Relaxed surfaces of CsTi3SeBi4 (P6/mmm)

Miller indices refer to the conventional cell with roughly a = 5.6 Å, c = 9.5 Å. A slab's termination, or an adsorbate's site, needn't be the most stable one. Unless it was free, the lattice is the bulk crystal's, which may come from another functional.

A (0001) slab (16 Bi, 4 Cs, 4 Se and 12 Ti atoms), relaxed in r2SCAN+rVV10:
36
Lattice="5.55 0 0 0 9.6129 0 0 0 36.2254" pbc="T T F"
Cs 0 0 8.636
Bi 0 3.242 10.641
Bi 0 6.371 10.641
Bi 2.775 1.646 10.67
Bi 2.775 7.967 10.67
Se 0 0 13.124
Ti 2.775 0 13.141
Ti 1.389 2.409 13.149
Ti 4.161 2.409 13.149
Ti 1.389 7.203 13.149
Ti 4.161 7.203 13.149
Ti 0 4.806 13.156
Se 2.775 4.806 13.169
Bi 2.775 1.6 15.644
Bi 2.775 8.013 15.644
Bi 0 3.202 15.652
Bi 0 6.411 15.652
Cs 0 0 18.116
Cs 2.775 4.806 18.11
Bi 2.775 1.605 20.573
Bi 0 3.207 20.581
Bi 0 6.406 20.581
Bi 2.775 8.008 20.573
Se 0 0 23.057
Ti 2.775 0 23.07
Ti 1.386 2.397 23.076
Ti 4.164 2.397 23.076
Ti 0 4.806 23.085
Se 2.775 4.806 23.102
Ti 1.386 7.216 23.076
Ti 4.164 7.216 23.076
Bi 2.775 1.564 25.584
Bi 0 3.16 25.556
Bi 0 6.453 25.556
Bi 2.775 8.049 25.584
Cs 2.775 4.806 27.589

A (20-23) slab (24 Bi, 6 Cs, 6 Se and 18 Ti atoms, net moment 0.4 μB), relaxed in r2SCAN+rVV10 with the first 21 atoms held:
54
Lattice="5.55 0 0 2.775 24.5307 0 0 0 30.3339" pbc="T T F"
Bi 5.55 15.946 13.071
Cs 2.775 18.88 13.223
Bi 5.55 21.815 13.375
Bi 2.775 9.079 14.023
Ti 2.775 12.041 14.195
Se 5.55 12.041 14.195
Ti 4.162 24.307 14.195
Ti 6.937 24.307 14.195
Bi 2.775 15.004 14.367
Bi 5.55 2.268 15.015
Cs 2.775 5.202 15.167
Bi 5.55 8.137 15.319
Bi 5.55 19.931 15.967
Ti 1.387 10.629 16.139
Ti 4.162 10.629 16.139
Se 2.775 22.894 16.139
Ti 5.55 22.894 16.139
Bi 2.775 1.326 16.311
Bi 2.775 13.12 16.959
Cs 5.55 16.055 17.111
Bi 2.775 18.99 17.263
Bi 2.775 1.802 8.127
Bi 5.55 0.634 9.173
Cs 5.55 22.643 9.485
Bi 5.55 12.301 10.082
Ti 1.477 2.71 10.537
Ti 4.073 2.71 10.537
Bi 2.775 5.218 11.07
Cs 5.55 8.265 11.195
Bi 2.775 11.18 11.22
Bi 2.775 22.837 12.077
Se 2.775 1.223 12.281
Ti 5.55 1.232 12.275
Bi 5.55 4.389 12.429
Ti 4.258 13.431 12.398
Ti 6.842 13.431 12.398
Bi 5.55 6.224 17.895
Ti 4.147 21.527 18.04
Ti 6.953 21.527 18.04
Se 2.775 9.233 18.072
Ti 5.55 9.239 18.07
Bi 5.55 12.199 18.302
Bi 5.55 23.989 18.973
Cs 5.55 2.374 19.173
Bi 2.775 5.273 19.282
Ti 2.775 20.163 19.85
Se 5.55 20.178 19.812
Ti 1.398 7.848 19.967
Ti 4.152 7.848 19.967
Bi 2.775 22.949 20.303
Bi 5.55 10.357 20.904
Ti 2.775 6.534 21.815
Se 5.55 6.545 21.775
Bi 2.775 9.337 22.181

A (10-12) slab (16 Bi, 4 Cs, 4 Se and 12 Ti atoms, net moment 0.1 μB), relaxed in r2SCAN+rVV10 with the first 15 atoms held:
36
Lattice="5.55 0 0 0 13.8155 0 0 0 31.3634" pbc="T T F"
Bi 0 3.128 12.817
Bi 2.775 10.011 12.793
Ti 1.387 12.362 13.956
Ti 4.162 12.362 13.956
Bi 0 0.898 15.118
Bi 2.775 7.781 15.094
Cs 2.775 3.782 15.682
Se 0 10.69 15.682
Ti 2.775 10.69 15.682
Bi 0 6.666 16.245
Bi 2.775 13.599 16.269
Ti 1.387 9.018 17.408
Ti 4.162 9.018 17.408
Bi 0 4.437 18.546
Bi 2.775 11.37 18.571
Bi 2.775 1.216 8.164
Cs 2.775 11.22 9.049
Bi 0 13.762 9.062
Ti 1.478 1.844 10.654
Ti 4.072 1.844 10.654
Bi 2.775 4.226 11.565
Bi 0 11.145 11.654
Ti 0 0.182 12.216
Se 2.775 0.164 12.224
Cs 0 7.062 12.282
Ti 0 7.391 19.116
Se 2.775 7.381 19.118
Cs 0 0.467 19.28
Bi 2.775 3.299 19.781
Bi 0 10.27 19.771
Ti 1.399 5.749 20.818
Ti 4.151 5.749 20.818
Bi 0 8.104 22.091
Se 0 4.209 22.425
Ti 2.775 4.19 22.464
Bi 2.775 6.916 23.212
